Relaxed structures: MgSbSe2I

In MgSbSe2I, every Se atom was replaced by S or Te. Each began in the structure of MgSbSe2I, and the atoms and the lattice relaxed within its symmetry.

MgSbSe2I (C2/m), relaxed in PBEsol (VASP):
{"group": "C2/m", "cell": {"a": 13.225, "b": 4.043, "c": 10.036, "beta": 91.55}, "sites": [["I", "4i", 0.1374, 0.5, 0.4215], ["Mg", "2a", 0, 0, 0], ["Mg", "2c", 0, 0, 0.5], ["Sb", "4i", 0.21, 0.5, 0.814], ["Se", "4i", 0.0751, 0, 0.7571], ["Se", "4i", 0.1402, 0.5, 0.0568]]}

MgSbS2I (C2/m), relaxed in PBEsol (VASP):
{"group": "C2/m", "cell": {"a": 12.872, "b": 3.933, "c": 9.627, "beta": 93.19}, "sites": [["I", "4i", 0.1392, 0.5, 0.4199], ["Mg", "2a", 0, 0, 0], ["Mg", "2c", 0, 0, 0.5], ["S", "4i", 0.0756, 0, 0.7602], ["S", "4i", 0.1407, 0.5, 0.0526], ["Sb", "4i", 0.2064, 0.5, 0.8144]]}

MgSbS2I (C2/m), relaxed in r2SCAN (VASP):
{"group": "C2/m", "cell": {"a": 13.164, "b": 3.945, "c": 9.918, "beta": 92.78}, "sites": [["I", "4i", 0.136, 0.5, 0.422], ["Mg", "2a", 0, 0, 0], ["Mg", "2c", 0, 0, 0.5], ["S", "4i", 0.0737, 0, 0.7622], ["S", "4i", 0.1366, 0.5, 0.0487], ["Sb", "4i", 0.1984, 0.5, 0.8191]]}

MgSbTe2I (C2/m), relaxed in PBEsol (VASP):
{"group": "C2/m", "cell": {"a": 13.982, "b": 4.24, "c": 10.681, "beta": 91.23}, "sites": [["I", "4i", 0.1297, 0.5, 0.5816], ["Mg", "2a", 0, 0, 0], ["Mg", "2c", 0, 0, 0.5], ["Sb", "4i", 0.2164, 0.5, 0.1867], ["Te", "4i", 0.0793, 0, 0.248], ["Te", "4i", 0.1397, 0.5, 0.9386]]}

MgSbS2I (C2/m), held on the lattice of MgSbSe2I, relaxed in HSE06 (VASP):
{"group": "C2/m", "cell": {"a": 13.507, "b": 4.034, "c": 10.331, "beta": 91.68}, "sites": [["I", "4i", 0.1322, 0.5, 0.4262], ["Mg", "2a", 0, 0, 0], ["Mg", "2c", 0, 0, 0.5], ["S", "4i", 0.0759, 0, 0.7698], ["S", "4i", 0.1324, 0.5, 0.0457], ["Sb", "4i", 0.1915, 0.5, 0.8273]]}

MgSbS2I (C2/m), held on the lattice of MgSbSe2I, relaxed in PBEsol (VASP):
{"group": "C2/m", "cell": {"a": 13.225, "b": 4.043, "c": 10.036, "beta": 91.56}, "sites": [["I", "4i", 0.1354, 0.5, 0.421], ["Mg", "2a", 0, 0, 0], ["Mg", "2c", 0, 0, 0.5], ["S", "4i", 0.0795, 0, 0.7666], ["S", "4i", 0.1375, 0.5, 0.0516], ["Sb", "4i", 0.2022, 0.5, 0.8236]]}

MgSbS2I (C2/m), held on the lattice of MgSbSe2I, relaxed in r2SCAN (VASP):
{"group": "C2/m", "cell": {"a": 13.522, "b": 4.056, "c": 10.325, "beta": 91.7}, "sites": [["I", "4i", 0.1324, 0.5, 0.425], ["Mg", "2a", 0, 0, 0], ["Mg", "2c", 0, 0, 0.5], ["S", "4i", 0.0745, 0, 0.7677], ["S", "4i", 0.1316, 0.5, 0.0456], ["Sb", "4i", 0.191, 0.5, 0.8259]]}
